Relaxed structures from a DFT study of the gas-phase abstraction TaBr5 + SiH3 → TaBr4 + SiH3Br

They can include metastable forms and fragments. Learned potentials proposed many of the starting structures.

The products' complex (5 Br, 3 H, 1 Si and 1 Ta atoms, doublet), relaxed in ωB97X-D3(BJ):
10
pbc="F F F"
Ta 0.534 -1.126 1.28
Br 1.806 -0.959 -0.805
Br 1.201 -3.395 1.855
Br -0.221 1.525 0.69
Br 1.613 -0.006 3.156
Br -1.848 -1.578 1.074
Si -0.692 1.387 -1.515
H 0.539 1.716 -2.253
H -1.739 2.411 -1.719
H -1.193 0.025 -1.764

The reactants' complex (5 Br, 3 H, 1 Si and 1 Ta atoms, doublet), relaxed in ωB97X-D3(BJ):
10
pbc="F F F"
Ta -0.14 0.022 1.179
Br -1.561 -1.906 0.609
Br 1.78 -1.252 0.27
Br 1.191 2.069 0.865
Br -2.162 1.412 1.262
Br 0.195 -0.361 3.51
Si 0.007 0.138 -2.183
H 1.368 0.718 -2.265
H -0.619 0.487 -0.85
H -0.059 -1.327 -2.397
